Relaxed structures from a DFT study of these cases:
- bis(ethylcyclopentadienyl)ruthenium adsorbed on a full inhibitor layer of ethanethiol (bound by EtSH → C2H5S* + ½ H2; 6.3 per nm²) on bare Ru(0001)
- the reaction Ru(EtCp)2 → C14H17Ru* + H* (by C-H scission; Ru(EtCp)2 = bis(ethylcyclopentadienyl)ruthenium) at a full inhibitor layer of ethanethiol (bound by EtSH → C2H5S* + ½ H2; 6.3 per nm²) on bare Ru(0001)
- the reaction [C2H5S]* + Ru(EtCp)2 → EtCp* + [C2H5S]Ru(EtCp) (Ru(EtCp)2 = bis(ethylcyclopentadienyl)ruthenium) at a full inhibitor layer of ethanethiol (bound by EtSH → C2H5S* + ½ H2; 6.3 per nm²) on bare Ru(0001)
- bis(ethylcyclopentadienyl)ruthenium adsorbed on a full inhibitor layer of ethanethiol (bound by EtSH → C2H5S* + ½ H2; 6.3 per nm²), less one molecule per cell, on bare Ru(0001)
- the reaction Ru(EtCp)2 → C14H17Ru* + H* (by C-H scission; Ru(EtCp)2 = bis(ethylcyclopentadienyl)ruthenium) at a full inhibitor layer of ethanethiol (bound by EtSH → C2H5S* + ½ H2; 6.3 per nm²), less one molecule per cell, on bare Ru(0001)
- the reaction [C2H5S]* + Ru(EtCp)2 → EtCp* + [C2H5S]Ru(EtCp) (Ru(EtCp)2 = bis(ethylcyclopentadienyl)ruthenium) at a full inhibitor layer of ethanethiol (bound by EtSH → C2H5S* + ½ H2; 6.3 per nm²), less one molecule per cell, on bare Ru(0001)

They can include metastable forms and reference structures, such as a clean host or a free molecule. Learned potentials proposed many of the starting structures, and made any amorphous part.

A slab (C34H68Ru101S10), relaxed in r2SCAN+rVV10 with the first 50 atoms held:
213
Lattice="13.485 0 0 -6.7425 11.6784 0 0 0 30" pbc="T T F"
Ru 0 1.557 6
Ru 2.697 1.557 6
Ru 5.394 1.557 6
Ru 8.091 1.557 6
Ru 10.788 1.557 6
Ru -1.349 3.893 6
Ru 1.348 3.893 6
Ru 4.045 3.893 6
Ru 6.742 3.893 6
Ru 9.439 3.893 6
Ru -2.697 6.229 6
Ru 0 6.229 6
Ru 2.697 6.229 6
Ru 5.394 6.229 6
Ru 8.091 6.229 6
Ru -4.046 8.564 6
Ru -1.349 8.564 6
Ru 1.348 8.564 6
Ru 4.045 8.564 6
Ru 6.742 8.564 6
Ru -5.394 10.9 6
Ru -2.697 10.9 6
Ru 0 10.9 6
Ru 2.697 10.9 6
Ru 5.394 10.9 6
Ru 1.348 0.779 8.126
Ru 4.045 0.779 8.126
Ru 6.742 0.779 8.126
Ru 9.439 0.779 8.126
Ru 12.136 0.779 8.126
Ru 0 3.114 8.126
Ru 2.697 3.114 8.126
Ru 5.394 3.114 8.126
Ru 8.091 3.114 8.126
Ru 10.788 3.114 8.126
Ru -1.349 5.45 8.126
Ru 1.348 5.45 8.126
Ru 4.045 5.45 8.126
Ru 6.742 5.45 8.126
Ru 9.439 5.45 8.126
Ru -2.697 7.786 8.126
Ru 0 7.786 8.126
Ru 2.697 7.786 8.126
Ru 5.394 7.786 8.126
Ru 8.091 7.786 8.126
Ru -4.046 10.121 8.126
Ru -1.349 10.121 8.126
Ru 1.348 10.121 8.126
Ru 4.045 10.121 8.126
Ru 6.742 10.121 8.126
Ru 10.792 1.546 10.22
Ru 0.005 1.562 10.216
Ru 5.401 1.568 10.235
Ru 8.098 1.561 10.239
Ru 4.042 3.888 10.242
Ru 6.752 3.884 10.229
Ru -2.666 6.21 10.241
Ru -0.017 6.212 10.227
Ru 2.69 6.225 10.242
Ru 5.4 6.226 10.242
Ru -1.357 8.552 10.221
Ru 1.351 8.561 10.237
Ru 4.046 8.556 10.234
Ru 6.745 8.558 10.219
Ru -2.689 10.893 10.231
Ru -0.001 10.9 10.219
Ru 2.697 10.885 10.235
Ru 5.4 10.895 10.236
Ru 2.684 1.552 10.257
Ru -1.34 3.934 10.269
Ru 1.335 3.893 10.282
Ru 9.432 3.9 10.265
Ru 8.091 6.239 10.262
Ru -4.057 8.548 10.277
Ru -5.39 10.91 10.282
Ru 6.723 0.741 12.293
Ru 12.129 0.74 12.271
Ru 4.033 0.781 12.286
Ru 9.481 0.794 12.258
Ru 0.003 3.148 12.344
Ru 5.4 3.093 12.3
Ru 10.788 3.091 12.302
Ru 2.731 3.168 12.34
Ru 6.766 5.448 12.302
Ru 9.48 5.449 12.293
Ru 1.337 5.451 12.331
Ru 4.005 5.456 12.303
Ru -2.693 7.78 12.316
Ru -0.019 7.786 12.259
Ru 2.73 7.81 12.307
Ru 5.41 7.754 12.278
Ru -3.992 10.115 12.291
Ru -1.34 10.117 12.293
Ru 1.343 10.099 12.286
Ru 4.016 10.126 12.32
Ru 6.731 10.116 12.309
Ru 1.393 0.762 12.531
Ru 8.116 3.037 12.493
Ru 8.182 7.737 12.558
Ru -1.335 5.361 13.026
H 10.603 4.613 13.43
S -0.175 1.556 13.987
S 6.666 3.909 14.033
S 6.629 8.566 13.993
S -0.15 10.968 14.099
S 2.895 0.257 14.216
S 9.606 2.183 14.155
S 0.122 6.704 14.186
S 3.439 4.346 14.292
S -3.792 7.459 14.325
S 3.497 8.844 14.269
H -1.458 3.462 14.898
C -1.462 4.522 15.115
H 10.341 0.149 15.15
H 8.594 0.337 15.22
H -2.878 9.49 15.162
H -4.624 9.554 15.203
C 9.54 0.832 15.433
H 2.26 6.086 15.422
H 5.482 10.932 15.447
H 2.116 2.158 15.474
H 1.361 4.569 15.494
H 5.495 6.334 15.489
H -0.627 8.487 15.543
H 1.484 8.598 15.497
C -3.766 8.938 15.459
H 1.957 10.27 15.457
H 3.847 1.951 15.572
H 7.316 2.252 15.552
H -0.504 4.747 15.58
C 2.344 5.02 15.622
C 2.327 9.268 15.614
H 5.75 0.891 15.669
C 2.9 1.428 15.664
C 7.079 3.297 15.741
H -1.936 11.088 15.658
C -0.925 11.484 15.721
C -0.431 1.204 15.776
H -1.612 7.045 15.798
C -0.593 7.417 15.758
C 6.458 8.233 15.796
H -6.282 10.927 15.775
H 7.221 6.216 15.856
H 12.097 1.685 15.975
H 7.997 3.812 16.031
H 10.105 4.052 15.953
H -3.075 5.757 15.989
C 6.261 11.403 16.05
C -2.591 4.788 16.135
C 6.304 6.763 16.086
H 5.555 8.784 16.056
H 4.993 3.315 16.24
H 0.339 1.73 16.341
H 7.309 8.682 16.303
C 5.951 3.447 16.735
C 9.634 1.304 16.867
H 1.242 7.34 16.926
C -3.735 8.569 16.929
C 2.764 0.738 17.006
H 10.371 2.09 17.018
C 2.895 4.772 17.013
C 0.191 7.081 17.008
C 3.012 9.124 16.96
H 3.845 9.826 17.05
H -0.142 9.927 17.016
C -0.227 11.014 16.979
H 1.838 0.171 17.091
H 6.067 6.634 17.147
H -4.348 7.69 17.148
H 3.409 8.115 17.105
H 6.064 11.214 17.111
H 0.774 11.431 17.082
H 3.59 0.051 17.192
H 8.684 1.695 17.226
H 3.049 3.712 17.215
H 5.945 4.43 17.201
H 3.844 5.288 17.164
H 0.125 6.021 17.245
H -2.716 8.359 17.253
H 9.912 0.464 17.511
H 6.032 2.695 17.526
H -4.108 9.397 17.539
C -2.096 4.724 17.565
H 2.772 1.485 17.806
H -1.123 2.711 17.769
H 2.185 5.148 17.755
H 2.311 9.332 17.774
H -0.219 7.628 17.862
H -0.806 11.333 17.852
C -1.338 3.678 18.192
H -2.607 6.753 18.345
H 7.897 3.318 18.359
C -2.114 5.811 18.502
H 7.781 6.059 18.552
C 8.392 3.459 19.304
C -0.863 4.132 19.461
Ru 10.442 4.15 19.5
H 5.702 5.119 19.62
C 7.711 5.949 19.639
H 9.295 1.453 19.741
C -1.341 5.463 19.653
H 5.747 6.883 19.747
C 9.136 2.48 20.031
C 8.411 4.69 20.036
C 6.24 5.961 20.063
H 8.232 6.807 20.073
H -0.254 3.567 20.15
H -1.157 6.09 20.511
H 6.146 5.88 21.147
C 9.618 3.1 21.224
C 9.167 4.456 21.229
H 10.216 2.627 21.988
H 9.375 5.191 21.993

A slab (C34H68Ru101S10), relaxed in r2SCAN+rVV10 with the first 50 atoms held:
213
Lattice="13.485 0 0 -6.7425 11.6784 0 0 0 30" pbc="T T F"
Ru 0 1.557 6
Ru 2.697 1.557 6
Ru 5.394 1.557 6
Ru 8.091 1.557 6
Ru 10.788 1.557 6
Ru -1.349 3.893 6
Ru 1.348 3.893 6
Ru 4.045 3.893 6
Ru 6.742 3.893 6
Ru 9.439 3.893 6
Ru -2.697 6.229 6
Ru 0 6.229 6
Ru 2.697 6.229 6
Ru 5.394 6.229 6
Ru 8.091 6.229 6
Ru -4.046 8.564 6
Ru -1.349 8.564 6
Ru 1.348 8.564 6
Ru 4.045 8.564 6
Ru 6.742 8.564 6
Ru -5.394 10.9 6
Ru -2.697 10.9 6
Ru 0 10.9 6
Ru 2.697 10.9 6
Ru 5.394 10.9 6
Ru 1.348 0.779 8.126
Ru 4.045 0.779 8.126
Ru 6.742 0.779 8.126
Ru 9.439 0.779 8.126
Ru 12.136 0.779 8.126
Ru 0 3.114 8.126
Ru 2.697 3.114 8.126
Ru 5.394 3.114 8.126
Ru 8.091 3.114 8.126
Ru 10.788 3.114 8.126
Ru -1.349 5.45 8.126
Ru 1.348 5.45 8.126
Ru 4.045 5.45 8.126
Ru 6.742 5.45 8.126
Ru 9.439 5.45 8.126
Ru -2.697 7.786 8.126
Ru 0 7.786 8.126
Ru 2.697 7.786 8.126
Ru 5.394 7.786 8.126
Ru 8.091 7.786 8.126
Ru -4.046 10.121 8.126
Ru -1.349 10.121 8.126
Ru 1.348 10.121 8.126
Ru 4.045 10.121 8.126
Ru 6.742 10.121 8.126
Ru 0.005 1.555 10.233
Ru 5.4 1.562 10.224
Ru 8.095 1.551 10.211
Ru 4.053 3.889 10.231
Ru 6.746 3.894 10.219
Ru -2.668 6.21 10.243
Ru -0.029 6.219 10.235
Ru 2.69 6.229 10.226
Ru 5.405 6.232 10.228
Ru -1.347 8.543 10.235
Ru 4.044 8.559 10.237
Ru 6.745 8.565 10.219
Ru -2.691 10.892 10.229
Ru 0.005 10.895 10.212
Ru 2.695 10.886 10.235
Ru 5.401 10.908 10.249
Ru 2.684 1.547 10.261
Ru 10.797 1.552 10.252
Ru -1.356 3.93 10.283
Ru 1.319 3.89 10.261
Ru 9.457 3.898 10.257
Ru 8.09 6.246 10.261
Ru -4.055 8.54 10.274
Ru 1.344 8.551 10.252
Ru -5.385 10.91 10.276
Ru 6.735 0.745 12.259
Ru 12.153 0.75 12.311
Ru 4.049 0.776 12.273
Ru 9.444 0.799 12.276
Ru -0.005 3.148 12.339
Ru 2.729 3.133 12.287
Ru 5.397 3.1 12.302
Ru 8.059 3.101 12.28
Ru 1.38 5.43 12.327
Ru 6.754 5.438 12.303
Ru 9.483 5.435 12.292
Ru 4.009 5.46 12.272
Ru -0.021 7.749 12.306
Ru -2.69 7.779 12.325
Ru 2.721 7.817 12.317
Ru 5.406 7.763 12.279
Ru -3.998 10.111 12.274
Ru -1.361 10.108 12.287
Ru 1.335 10.109 12.298
Ru 4.014 10.118 12.316
Ru 6.74 10.134 12.309
Ru 10.732 3.055 12.391
Ru 1.452 0.761 12.589
Ru 8.169 7.742 12.564
Ru -1.296 5.381 13.079
H 10.62 4.6 13.436
S -0.069 1.608 14.024
S 6.75 3.886 14.029
S 6.608 8.613 13.984
S -0.078 10.96 14.038
S 2.789 4.818 14.111
S 3.054 0.514 14.322
S 9.667 1.87 14.31
S -3.811 7.588 14.34
S 3.448 8.872 14.278
S 0.005 6.829 14.378
H -1.411 3.457 14.889
H -2.899 9.7 15.008
H -4.65 9.753 14.984
C -1.461 4.513 15.123
H 3.401 11.38 15.143
H 11.553 0.673 15.152
H 4.204 2.387 15.242
C -3.796 9.17 15.324
C 10.512 0.678 15.429
H 2.486 2.61 15.39
H 5.754 0.922 15.478
C 3.282 1.887 15.54
H 2.287 6.628 15.527
H -0.992 8.674 15.512
H 1.397 8.719 15.49
H 1.949 10.375 15.45
H -0.539 4.778 15.641
H 6.072 6.313 15.577
C 2.272 9.352 15.612
C 6.548 0.196 15.652
H 7.496 0.738 15.707
C 2.89 5.739 15.713
C 7.226 3.786 15.809
H 10.1 3.923 15.846
H -3.234 5.65 15.761
H 3.933 6.037 15.82
H -1.908 7.188 15.79
C -0.91 7.619 15.777
C 6.46 8.406 15.803
C 0.053 1.479 15.875
H 7.87 2.906 15.871
C -2.684 4.743 16.031
H 7.851 4.662 15.976
H 5.441 8.747 15.988
H 6.097 11.121 15.967
H -5.635 11.286 15.972
H 7.71 6.683 16.1
H -0.861 1.949 16.231
H 0.885 2.111 16.179
C 6.665 6.972 16.213
C 0.181 0.048 16.34
H 7.16 9.094 16.271
H 5.219 4.359 16.397
C 6.034 3.723 16.741
H 1.36 4.586 16.714
H 5.655 2.705 16.823
C -3.813 8.986 16.83
H -1.411 10.499 16.797
C 10.269 0.993 16.887
C 2.371 4.955 16.897
C -0.45 11.011 16.867
C 3.34 1.346 16.956
C 2.95 9.184 16.96
H 3.828 9.829 17.035
H 0.322 10.255 16.999
H 4.1 0.574 17.056
H 10.418 2.05 17.122
H 3.012 4.107 17.136
C -0.2 7.394 17.098
H 0.83 7.746 17.083
H 3.275 8.153 17.121
H 9.249 0.734 17.184
H -4.601 8.308 17.161
H -2.863 8.601 17.199
H 2.391 0.913 17.269
H 6.367 6.825 17.257
H -3.985 9.956 17.309
H 0.178 0.001 17.434
H -0.189 6.34 17.367
H 10.947 0.415 17.524
C -2.329 4.851 17.494
H 3.587 2.144 17.663
H 6.316 4.052 17.742
H 2.329 5.604 17.778
H 2.274 9.457 17.777
H -0.466 11.634 17.768
H -0.913 3.155 17.891
H -0.719 7.927 17.901
H -3.418 6.702 18.093
H 8.089 2.513 18.165
C -1.401 4.052 18.241
C -2.717 5.927 18.358
C 8.461 2.837 19.124
Ru 10.214 4.105 19.385
C -1.184 4.657 19.52
H 7.391 4.78 19.458
C -2 5.829 19.591
H 9.905 1.217 19.688
C 8.087 4.035 19.812
C 9.423 2.151 19.929
H -0.526 4.29 20.293
H -2.062 6.511 20.427
H 8.971 6.861 20.813
C 8.81 4.098 21.046
C 9.635 2.928 21.11
H 7.278 6.487 21.133
C 8.274 6.517 21.579
H 10.315 2.687 21.915
C 8.688 5.149 22.106
H 8.25 7.253 22.384
H 9.643 5.225 22.634
H 7.955 4.812 22.851

A slab (C20H50Ru100S10), relaxed in r2SCAN+rVV10 with the first 50 atoms held:
180
Lattice="13.485 0 0 -6.7425 11.6784 0 0 0 25" pbc="T T F"
Ru 0 1.557 6
Ru 2.697 1.557 6
Ru 5.394 1.557 6
Ru 8.091 1.557 6
Ru 10.788 1.557 6
Ru -1.349 3.893 6
Ru 1.348 3.893 6
Ru 4.045 3.893 6
Ru 6.742 3.893 6
Ru 9.439 3.893 6
Ru -2.697 6.229 6
Ru 0 6.229 6
Ru 2.697 6.229 6
Ru 5.394 6.229 6
Ru 8.091 6.229 6
Ru -4.046 8.564 6
Ru -1.349 8.564 6
Ru 1.348 8.564 6
Ru 4.045 8.564 6
Ru 6.742 8.564 6
Ru -5.394 10.9 6
Ru -2.697 10.9 6
Ru 0 10.9 6
Ru 2.697 10.9 6
Ru 5.394 10.9 6
Ru 1.348 0.779 8.126
Ru 4.045 0.779 8.126
Ru 6.742 0.779 8.126
Ru 9.439 0.779 8.126
Ru 12.136 0.779 8.126
Ru 0 3.114 8.126
Ru 2.697 3.114 8.126
Ru 5.394 3.114 8.126
Ru 8.091 3.114 8.126
Ru 10.788 3.114 8.126
Ru -1.349 5.45 8.126
Ru 1.348 5.45 8.126
Ru 4.045 5.45 8.126
Ru 6.742 5.45 8.126
Ru 9.439 5.45 8.126
Ru -2.697 7.786 8.126
Ru 0 7.786 8.126
Ru 2.697 7.786 8.126
Ru 5.394 7.786 8.126
Ru 8.091 7.786 8.126
Ru -4.046 10.121 8.126
Ru -1.349 10.121 8.126
Ru 1.348 10.121 8.126
Ru 4.045 10.121 8.126
Ru 6.742 10.121 8.126
Ru 0.004 1.55 10.227
Ru 5.399 1.561 10.23
Ru 8.097 1.557 10.228
Ru 4.056 3.884 10.232
Ru 6.75 3.888 10.233
Ru -0.005 6.226 10.234
Ru 2.689 6.229 10.23
Ru 5.409 6.238 10.224
Ru -1.34 8.555 10.243
Ru 4.043 8.562 10.239
Ru 6.744 8.564 10.217
Ru -2.689 10.888 10.238
Ru 0.004 10.894 10.221
Ru 2.696 10.891 10.242
Ru 2.683 1.544 10.266
Ru 10.796 1.554 10.252
Ru -1.353 3.896 10.25
Ru 1.342 3.886 10.261
Ru 9.444 3.891 10.262
Ru -2.687 6.219 10.255
Ru 8.098 6.242 10.279
Ru -4.059 8.549 10.276
Ru 1.346 8.554 10.257
Ru -5.388 10.913 10.272
Ru 5.394 10.908 10.253
Ru 12.136 0.749 12.315
Ru 4.038 0.768 12.278
Ru 6.729 0.752 12.275
Ru 9.459 0.815 12.299
Ru -0.019 3.129 12.308
Ru 2.727 3.125 12.297
Ru 5.39 3.091 12.307
Ru 8.058 3.111 12.324
Ru -1.332 5.434 12.34
Ru 1.405 5.434 12.339
Ru 6.725 5.443 12.309
Ru 9.485 5.43 12.303
Ru 4.038 5.463 12.262
Ru -0.009 7.735 12.32
Ru -2.714 7.784 12.313
Ru 2.717 7.812 12.321
Ru 5.406 7.773 12.281
Ru -4.008 10.123 12.286
Ru -1.363 10.095 12.307
Ru 1.341 10.123 12.308
Ru 4.005 10.123 12.334
Ru 6.735 10.14 12.303
Ru 10.764 3.097 12.35
Ru 1.435 0.753 12.593
Ru 8.144 7.749 12.551
S -0.121 1.638 14.019
S 6.603 8.645 13.986
S -0.081 10.962 14.033
S 6.687 3.917 14.054
S 2.865 4.762 14.099
S -0.238 6.362 14.214
S 3.014 0.329 14.297
S 9.663 2.089 14.255
S -3.868 7.334 14.289
S 3.423 8.831 14.294
H -2.879 9.311 15.205
H -4.617 9.445 15.177
H 11.296 0.634 15.262
H 4.243 2.124 15.261
H 2.539 2.443 15.365
H 1.803 10.202 15.432
H 9.67 0.061 15.49
C 3.289 1.678 15.546
H 5.715 6.425 15.51
H 1.362 8.507 15.472
C -3.799 8.789 15.466
C 10.302 0.945 15.561
H 1.964 6.384 15.558
H -1.262 8.019 15.61
C 2.19 9.205 15.61
H 5.767 0.762 15.661
C 2.766 5.661 15.708
H -2.109 6.461 15.702
C -1.133 6.944 15.731
H 7.807 2.767 15.779
C 7.265 3.713 15.796
H 3.711 6.195 15.795
C 6.405 8.428 15.797
C -0.243 11.64 15.759
C -0.008 1.52 15.859
H 8.001 4.507 15.937
H 5.938 11.19 15.946
H -5.793 11.274 15.949
H 7.471 0.414 15.975
H 7.399 6.53 15.987
H 5.433 8.887 15.984
H -0.887 2.053 16.219
H 0.87 2.09 16.155
C 6.414 6.966 16.152
C 0.046 0.081 16.322
H 7.178 9.006 16.299
H -1.639 10.212 16.576
H 1.578 4.186 16.747
H 5.499 4.58 16.715
H 5.563 2.818 16.77
C 6.163 3.725 16.831
H 0.048 9.771 16.823
C -0.647 10.609 16.792
C 10.228 1.576 16.938
C 2.502 4.751 16.885
C -3.853 8.415 16.934
C 3.287 1.153 16.967
H 10.679 2.571 16.951
H 3.317 4.046 17.036
C -0.395 6.597 17.006
C 2.841 9.097 16.977
H 3.981 0.322 17.086
H -0.232 5.521 17.083
H 0.575 7.092 17.072
H 3.27 8.106 17.143
H 3.642 9.833 17.084
H 6.132 6.824 17.2
H 8.781 7.774 17.166
H 2.303 0.803 17.275
H 9.192 1.69 17.267
H -2.951 7.897 17.256
H 0.042 0.028 17.416
H -3.946 9.326 17.536
H 10.743 0.956 17.678
H 3.59 1.939 17.666
H 6.601 3.77 17.833
H 2.394 5.348 17.796
H 2.111 9.288 17.771
H -0.673 11.063 17.787
H -0.983 6.909 17.875

A slab (C32H63Ru101S9), relaxed in r2SCAN+rVV10 with the first 50 atoms held:
205
Lattice="13.485 0 0 -6.7425 11.6784 0 0 0 30" pbc="T T F"
Ru 0 1.557 6
Ru 2.697 1.557 6
Ru 5.394 1.557 6
Ru 8.091 1.557 6
Ru 10.788 1.557 6
Ru -1.349 3.893 6
Ru 1.348 3.893 6
Ru 4.045 3.893 6
Ru 6.742 3.893 6
Ru 9.439 3.893 6
Ru -2.697 6.229 6
Ru 0 6.229 6
Ru 2.697 6.229 6
Ru 5.394 6.229 6
Ru 8.091 6.229 6
Ru -4.046 8.564 6
Ru -1.349 8.564 6
Ru 1.348 8.564 6
Ru 4.045 8.564 6
Ru 6.742 8.564 6
Ru -5.394 10.9 6
Ru -2.697 10.9 6
Ru 0 10.9 6
Ru 2.697 10.9 6
Ru 5.394 10.9 6
Ru 1.348 0.779 8.126
Ru 4.045 0.779 8.126
Ru 6.742 0.779 8.126
Ru 9.439 0.779 8.126
Ru 12.136 0.779 8.126
Ru 0 3.114 8.126
Ru 2.697 3.114 8.126
Ru 5.394 3.114 8.126
Ru 8.091 3.114 8.126
Ru 10.788 3.114 8.126
Ru -1.349 5.45 8.126
Ru 1.348 5.45 8.126
Ru 4.045 5.45 8.126
Ru 6.742 5.45 8.126
Ru 9.439 5.45 8.126
Ru -2.697 7.786 8.126
Ru 0 7.786 8.126
Ru 2.697 7.786 8.126
Ru 5.394 7.786 8.126
Ru 8.091 7.786 8.126
Ru -4.046 10.121 8.126
Ru -1.349 10.121 8.126
Ru 1.348 10.121 8.126
Ru 4.045 10.121 8.126
Ru 6.742 10.121 8.126
Ru 10.79 1.543 10.249
Ru -0.008 1.561 10.238
Ru 8.088 1.56 10.247
Ru 1.356 3.892 10.245
Ru 4.05 3.889 10.238
Ru 6.735 3.887 10.235
Ru -2.688 6.225 10.235
Ru 8.089 6.22 10.24
Ru -4.039 8.563 10.222
Ru 4.048 8.564 10.248
Ru 6.74 8.561 10.228
Ru -2.697 10.899 10.245
Ru -0.003 10.9 10.241
Ru 2.704 10.896 10.249
Ru 5.387 10.905 10.242
Ru 2.697 1.562 10.263
Ru 5.394 1.564 10.256
Ru -1.343 3.905 10.264
Ru 9.426 3.893 10.252
Ru 0.004 6.228 10.254
Ru 2.693 6.225 10.253
Ru 5.385 6.235 10.252
Ru -1.344 8.566 10.256
Ru 1.356 8.557 10.259
Ru -5.389 10.903 10.253
Ru 1.333 0.789 12.309
Ru 4.004 0.758 12.332
Ru 6.728 0.799 12.32
Ru 9.439 0.79 12.321
Ru 12.122 0.764 12.31
Ru -0.003 3.141 12.31
Ru 2.707 3.125 12.331
Ru 5.415 3.111 12.329
Ru 8.104 3.101 12.329
Ru 10.765 3.121 12.298
Ru 6.769 5.425 12.272
Ru 9.384 5.446 12.315
Ru -1.368 5.453 12.349
Ru 1.318 5.461 12.318
Ru 4.059 5.473 12.322
Ru -2.711 7.813 12.3
Ru 0.047 7.769 12.345
Ru 2.745 7.814 12.339
Ru 5.432 7.765 12.321
Ru 8.113 7.785 12.276
Ru -4.016 10.137 12.312
Ru -1.332 10.108 12.31
Ru 1.354 10.123 12.306
Ru 4.036 10.134 12.329
Ru 6.747 10.129 12.295
S -0.129 1.626 14.031
S 4.108 3.93 14.034
S -2.818 6.292 13.998
S 6.858 8.553 13.996
S -0.022 10.918 14.03
S 9.373 2.262 14.145
S 0.481 6.369 14.283
S 3.646 8.887 14.28
S -3.329 11.16 14.287
H -5.547 11.066 15.191
H 7.342 1.901 15.342
H 2.718 6.467 15.262
H 7.218 6.029 15.385
H 5.506 6.452 15.434
H 2.486 10.684 15.358
H 11.402 0.004 15.488
H 1.578 9.174 15.454
C -4.628 11.529 15.547
H 1.972 0.93 15.568
C 8.272 2.388 15.645
H -1.853 9.249 15.64
C 2.561 9.619 15.578
H 4.512 1.684 15.741
H 11.919 2.438 15.714
H 5.752 3.938 15.729
H 1.675 4.182 15.703
C 1.714 6.339 15.671
C -0.779 1.685 15.764
H 8.079 3.456 15.77
C 4.67 3.824 15.8
C -2.671 6.324 15.832
C 6.811 8.108 15.78
C -0.416 10.823 15.842
H -1.483 4.555 15.895
C 6.473 6.642 15.906
H -1.843 7.002 16.037
H -0.237 8.671 16.036
H -1.158 11.606 15.994
H 10.275 4.25 16.073
C 12.154 0.348 16.203
H -3.601 6.764 16.201
H 7.792 8.367 16.187
H 6.047 8.75 16.225
C -0.96 9.466 16.227
H 4.252 4.686 16.323
C -2.403 4.93 16.346
H 1.481 7.178 16.329
H 6.189 11.263 16.264
H 0.035 2.049 16.397
C 4.265 2.506 16.417
C 1.533 5.016 16.396
H 0.5 11.086 16.372
H 3.192 2.475 16.607
H 9.145 0.718 16.708
H 0.53 4.938 16.819
C 8.894 1.767 16.877
H -4.012 9.91 16.851
C -4.204 10.985 16.899
H 6.436 6.346 16.958
C 3.143 9.35 16.953
H 3.31 8.28 17.1
H 4.099 9.858 17.088
H 11.69 0.446 17.189
H 9.806 2.288 17.173
H 2.25 4.92 17.216
H -1.219 9.454 17.291
H -3.291 11.467 17.257
H 4.786 2.347 17.368
H -2.295 4.926 17.435
H 8.621 5.347 17.537
H -4.991 11.16 17.64
H 8.194 1.826 17.716
H 2.463 9.697 17.739
H 6.232 4.16 17.92
C 8.269 4.917 18.461
H 5.281 7.708 18.455
C 7.002 4.29 18.666
H 3.095 6.767 18.867
H 7.749 8.688 18.894
H 4.001 5.263 19.03
C 5.819 7.665 19.39
C 3.332 5.951 19.554
C 7.128 8.187 19.622
C 8.981 4.875 19.697
H 2.401 5.428 19.775
H 9.969 5.272 19.876
C 6.921 3.85 20.026
Ru 7.147 6.029 19.963
H 4.851 3.422 20.195
H 5.89 2.021 20.328
C 5.793 3.072 20.629
C 5.337 7.078 20.605
C 8.152 4.222 20.66
C 3.988 6.47 20.828
C 7.466 7.93 20.985
H 3.333 7.22 21.29
H 8.391 8.199 21.472
H 4.08 5.66 21.557
C 6.365 7.247 21.588
H 8.409 4.044 21.693
C 5.729 3.154 22.149
H 4.843 2.645 22.53
H 5.699 4.194 22.477
H 6.602 2.686 22.607
H 6.312 6.915 22.615
